Relaxed point defects in MnB2 (P6/mmm)

Each is one defect in a periodic cell, named by the atoms that it adds and removes. Nearby atoms may have rearranged, and its site needn't be the most stable one. Unless it was free, the lattice is the bulk crystal's, which may come from another functional.

Cu in place of one Mn atom (B64CuMn31, net moment 4.3 μB), relaxed in r2SCAN:
96
Lattice="-1.5026 7.8078 6.0445 7.5131 2.6026 6.0445 7.5131 2.6026 -6.0445" pbc="T T T"
B 9.017 3.471 -4.513
B 7.515 4.338 -4.514
Mn 4.502 2.605 -3.008
Mn 7.515 2.604 -2.988
Mn 6.007 5.213 -3.008
Mn 9.023 5.215 -3.007
B 3.005 1.735 -1.51
B 6.012 3.472 -1.502
B 9.021 3.473 -1.503
B 4.509 4.34 -1.507
B 7.516 4.342 -1.503
B 10.524 4.342 -1.508
B 7.516 6.078 -1.508
B 6.013 6.945 -1.509
Cu 0.01 0.005 0.001
Mn 1.499 2.593 0.001
Mn 4.503 2.601 0.001
Mn 7.515 2.604 0.001
Mn 3.008 5.207 0.001
Mn 6.012 5.214 0.001
Mn 9.02 5.209 0.001
Mn 12.034 5.209 0.001
Mn 4.517 7.82 0.001
Mn 7.513 7.819 0.001
B 3.005 1.735 1.511
B 3.005 3.471 1.507
B 6.012 3.472 1.504
B 9.021 3.473 1.504
B 1.506 4.336 1.507
B 4.509 4.34 1.509
B 7.516 4.342 1.504
B 10.524 4.342 1.509
B 4.51 6.077 1.507
B 7.516 6.078 1.509
B 10.524 6.076 1.508
B 13.527 6.074 1.531
B 3.01 6.943 1.507
B 6.013 6.945 1.511
B 9.018 6.945 1.508
B 12.024 6.941 1.514
B 6.013 8.678 1.53
B 9.018 8.677 1.514
B 4.512 9.545 1.53
B 7.515 9.545 1.531
Mn 4.502 2.605 3.01
Mn 7.516 2.604 2.991
Mn 3.008 5.207 3.02
Mn 6.007 5.213 3.01
Mn 9.023 5.215 3.009
Mn 4.505 7.801 3.037
Mn 7.521 7.803 3.036
Mn 10.521 7.809 3.026
Mn 9.027 10.41 3.036
B 3.011 3.473 4.538
B 6.014 3.471 4.516
B 9.017 3.471 4.515
B 1.505 4.342 4.538
B 4.511 4.339 4.532
B 7.515 4.338 4.516
B 1.505 6.074 4.532
B 4.51 6.071 4.538
B 7.516 6.071 4.535
B 10.518 6.073 4.539
B 0.002 6.942 4.515
B 3.005 6.94 4.538
B 6.012 6.938 4.537
B 9.019 6.939 4.539
B 3.005 8.674 4.537
B 6.013 8.674 4.542
B 9.019 8.676 4.537
B 12.023 8.68 4.539
B 4.508 9.543 4.542
B 7.517 9.544 4.542
B 10.524 9.545 4.539
B 10.524 11.281 4.535
Mn 3.008 5.207 6.045
Mn 6.016 5.197 6.045
Mn 1.495 7.807 6.045
Mn 4.509 7.806 6.045
Mn 7.516 7.802 6.045
Mn 9.025 10.415 6.045
B 6.013 8.674 7.549
B 4.508 9.543 7.549
B 7.517 9.544 7.548
B 4.51 6.071 7.553
B 7.516 6.071 7.556
B 3.005 6.94 7.553
B 6.012 6.938 7.554
B 3.005 8.674 7.554
B 9.019 8.676 7.554
B 10.524 11.281 7.556
Mn 4.505 7.801 9.053
Mn 7.521 7.803 9.054
Mn 9.027 10.41 9.054
B 6.013 8.678 10.561
B 4.512 9.545 10.561

Cu in place of one B atom (B63CuMn32), relaxed in r2SCAN:
96
Lattice="-1.5026 7.8078 6.0445 7.5131 2.6026 6.0445 7.5131 2.6026 -6.0445" pbc="T T T"
B 7.516 4.339 -1.581
B 3.014 1.732 -1.513
B 6.013 3.473 -1.538
B 9.019 3.471 -1.537
B 4.507 4.338 -1.511
B 10.527 4.335 -1.508
B 7.515 6.073 -1.538
B 6.012 6.946 -1.51
Mn 4.524 2.607 -0.005
Mn 7.516 2.619 -0.016
Mn 1.596 2.655 -0.046
Mn 6.017 5.205 -0.014
Mn 9.006 5.199 -0.016
Mn 11.997 5.19 -0.005
Mn 7.52 7.797 -0.005
Mn 10.512 7.802 -0.002
Mn 6.015 10.308 -0.046
B 1.647 0.787 1.512
Cu 0.004 1.736 1.512
B 3.042 1.741 1.512
B 3.019 3.477 1.512
B 6.014 3.48 1.512
B 9.013 3.474 1.512
B 4.514 4.344 1.512
B 7.515 4.34 1.512
B 10.513 4.335 1.512
B 1.524 4.363 1.512
B 13.385 5.994 1.511
B 4.511 6.074 1.512
B 7.509 6.069 1.512
B 10.497 6.065 1.512
B 3.008 6.942 1.512
B 6.011 6.936 1.512
B 9.01 6.927 1.512
B 11.991 6.943 1.512
B 6.014 8.665 1.512
B 9.028 8.655 1.512
B 4.499 9.516 1.512
B 7.529 9.513 1.512
Mn 4.524 2.606 3.029
Mn 7.516 2.619 3.04
Mn 3.01 5.217 3.026
Mn 6.017 5.205 3.038
Mn 9.006 5.199 3.04
Mn 11.997 5.19 3.029
Mn 1.503 7.81 3.03
Mn 4.503 7.803 3.026
Mn 7.52 7.797 3.029
Mn 10.512 7.802 3.026
Mn 9.049 10.394 3.029
Mn 1.596 2.655 3.07
Mn 13.435 7.862 3.07
Mn 6.015 10.307 3.07
B 3.012 3.476 4.539
B 1.505 4.344 4.533
B 4.507 4.338 4.535
B 1.507 6.073 4.534
B 4.502 6.079 4.526
B 10.525 6.079 4.529
B 0.009 6.938 4.532
B 3.005 6.943 4.535
B 6.012 6.946 4.535
B 9.018 6.946 4.535
B 3.01 8.676 4.534
B 6.011 8.671 4.539
B 9.02 8.675 4.534
B 12.015 8.682 4.542
B 4.507 9.542 4.533
B 7.522 9.541 4.537
B 10.518 9.546 4.534
B 10.523 11.278 4.535
B 12.02 12.145 4.535
B 6.013 3.473 4.562
B 9.019 3.471 4.561
B 7.516 4.339 4.605
B 7.515 6.073 4.562
Mn 5.922 5.259 5.999
Mn 1.536 7.792 6.04
Mn 4.513 7.821 6.043
Mn 7.516 7.841 6.039
Mn 10.523 7.819 6.042
Mn 9.016 10.413 6.038
Mn 12.016 10.405 6.043
B 4.503 6.078 7.556
B 7.515 6.236 7.557
B 3.012 6.94 7.557
B 5.996 6.969 7.557
B 3.031 8.679 7.556
B 6.009 8.702 7.557
B 9.026 8.695 7.557
B 4.519 9.559 7.557
B 7.516 9.554 7.557
B 10.509 11.264 7.556
Mn 4.513 7.821 9.07
Mn 7.516 7.841 9.074
B 6.011 8.671 10.574
